Relaxed surfaces of YZrRh (Pnma)

Miller indices refer to the conventional cell with roughly a = 6.9 Å, b = 4.4 Å, c = 8.4 Å. A slab's termination, or an adsorbate's site, needn't be the most stable one. Unless it was free, the lattice is the bulk crystal's, which may come from another functional.

A (001) slab (8 Rh, 8 Y and 8 Zr atoms), relaxed in PBEsol:
24
Lattice="4.5774 0 0 0 6.9681 0 0 0 30.3881" pbc="T T F"
Y 1.144 3.334 7.679
Zr 3.433 6.054 8.415
Rh 3.433 1.617 8.616
Rh 1.144 5.326 9.681
Zr 1.144 0.958 9.823
Y 3.433 3.468 10.51
Y 3.433 6.894 11.72
Rh 1.144 1.92 12.484
Zr 1.144 4.514 12.508
Zr 3.433 2.514 13.811
Rh 3.433 5.082 13.858
Y 1.144 0.121 14.607
Y 1.144 3.605 15.781
Rh 3.433 1.598 16.531
Zr 3.433 5.998 16.577
Zr 1.144 1.03 17.88
Rh 1.144 5.404 17.905
Y 3.433 3.41 18.668
Y 3.433 6.952 19.878
Zr 1.144 4.442 20.566
Rh 1.144 1.842 20.707
Rh 3.433 5.102 21.773
Zr 3.433 2.57 21.973
Y 1.144 6.818 22.709

A (112) slab (16 Rh, 16 Y and 16 Zr atoms), relaxed in PBEsol:
48
Lattice="8.3371 0 0 -3.3107 11.1665 0 0 0 25.3558" pbc="T T F"
Zr -0.712 2.473 7.833
Y -0.372 10.527 8.106
Rh 5.768 8.387 8.246
Rh 5.937 0.447 8.283
Y 1.599 4.709 8.254
Zr 5.039 5.842 8.367
Y 2.742 8.357 8.61
Y 4.391 2.602 8.868
Zr -0.399 7.233 8.89
Rh 1.406 1.659 9.086
Zr 4.808 10.702 9.203
Rh -1.297 4.628 9.368
Rh 3.099 5.728 10.244
Zr 1.823 11.001 10.61
Rh 0.111 8.928 10.894
Y 7.357 2.152 11.031
Y 5.564 7.897 10.968
Zr 2.284 3.221 11.148
Zr 5.216 4.696 11.38
Y 1.922 0.036 11.614
Y 0.127 5.634 11.616
Rh 4.01 10.143 11.745
Zr 2.29 7.986 11.845
Rh 4.435 2.193 12.099
Rh 0.591 3.05 13.257
Zr -0.574 8.424 13.511
Rh 6.043 6.267 13.611
Y 3.104 5.207 13.742
Y 1.589 10.775 13.74
Zr 8.148 0.547 13.976
Zr 2.742 2.022 14.207
Y 6.007 3.091 14.325
Y 4.489 8.513 14.388
Rh 1.605 7.481 14.462
Zr -0.107 5.409 14.745
Rh -1.383 10.682 15.111
Rh 6.323 0.615 15.987
Zr 5.245 5.707 16.153
Rh 3.62 3.584 16.27
Y 0.635 2.641 16.488
Zr 2.114 9.177 16.466
Y -1.026 8.053 16.746
Zr 5.014 10.568 16.989
Y 3.428 0.534 17.102
Rh -0.91 4.796 17.073
Rh 4.285 8.023 17.109
Y 2.088 5.882 17.25
Zr 5.738 2.77 17.522
